Relaxed crystal structures

TlCu4Se3 (P4/mmm), relaxed in r2SCAN+rVV10:
{"group": "P4/mmm", "cell": {"a": 3.87, "c": 10.117}, "sites": [["Tl", "1a", 0, 0, 0], ["Cu", "4i", 0, 0.5, 0.3387], ["Se", "1b", 0, 0, 0.5], ["Se", "2h", 0.5, 0.5, 0.1969]]}

TlCu4Se3 (P4/mmm), relaxed in PBEsol:
{"group": "P4/mmm", "cell": {"a": 3.825, "c": 10.13}, "sites": [["Tl", "1a", 0, 0, 0], ["Cu", "4i", 0, 0.5, 0.338], ["Se", "1b", 0, 0, 0.5], ["Se", "2h", 0.5, 0.5, 0.1945]]}

CuCd4Se5 (I-4m2), relaxed in r2SCAN+rVV10:
{"group": "I-4m2", "cell": {"a": 4.269, "c": 29.116}, "sites": [["Cu", "2a", 0, 0, 0], ["Cd", "4e", 0, 0, 0.1968], ["Cd", "4e", 0, 0, 0.4097], ["Se", "2c", 0, 0.5, 0.25], ["Se", "4f", 0, 0.5, 0.0375], ["Se", "4f", 0, 0.5, 0.6437]]}

Cd2Tl5 (I4/mmm), relaxed in r2SCAN+rVV10:
{"group": "I4/mmm", "cell": {"a": 3.33, "c": 33.797}, "sites": [["Cd", "4e", 0, 0, 0.2781], ["Tl", "2a", 0, 0, 0], ["Tl", "4e", 0, 0, 0.1547], ["Tl", "4e", 0, 0, 0.4233]]}

In3Te2Se2 (C2/m), relaxed in r2SCAN+rVV10:
{"group": "C2/m", "cell": {"a": 13.467, "b": 4.095, "c": 7.117, "beta": 97.86}, "sites": [["In", "2a", 0, 0, 0], ["In", "4i", 0.2607, 0, 0.758], ["Te", "4i", 0.1176, 0, 0.386], ["Se", "4i", 0.3695, 0, 0.1149]]}

In3Te2Se2 (P-3m1), relaxed in r2SCAN+rVV10:
{"group": "P-3m1", "cell": {"a": 4.201, "c": 28.915}, "sites": [["In", "2c", 0, 0, 0.0479], ["Te", "2d", "1/3", "2/3", 0.0977], ["Te", "2d", "2/3", "1/3", 0.2159], ["In", "2d", "1/3", "2/3", 0.265], ["Se", "2d", "1/3", "2/3", 0.3519], ["In", "2c", 0, 0, 0.408], ["Se", "2d", "2/3", "1/3", 0.4508]]}

Ag4Zn3 (I4/mmm), relaxed in r2SCAN+rVV10:
{"group": "I4/mmm", "cell": {"a": 2.877, "c": 26.321}, "sites": [["Ag", "4e", 0, 0, 0.1484], ["Ag", "4e", 0, 0, 0.4306], ["Zn", "2a", 0, 0, 0], ["Zn", "4e", 0, 0, 0.2821]]}

Ag4Zn3 (I4/mmm), relaxed in r2SCAN+rVV10:
{"group": "I4/mmm", "cell": {"a": 3.012, "c": 23.913}, "sites": [["Zn", "2a", 0, 0, 0], ["Zn", "4e", 0, 0, 0.1408], ["Ag", "4e", 0, 0, 0.2904], ["Ag", "4e", 0, 0, 0.4297]]}
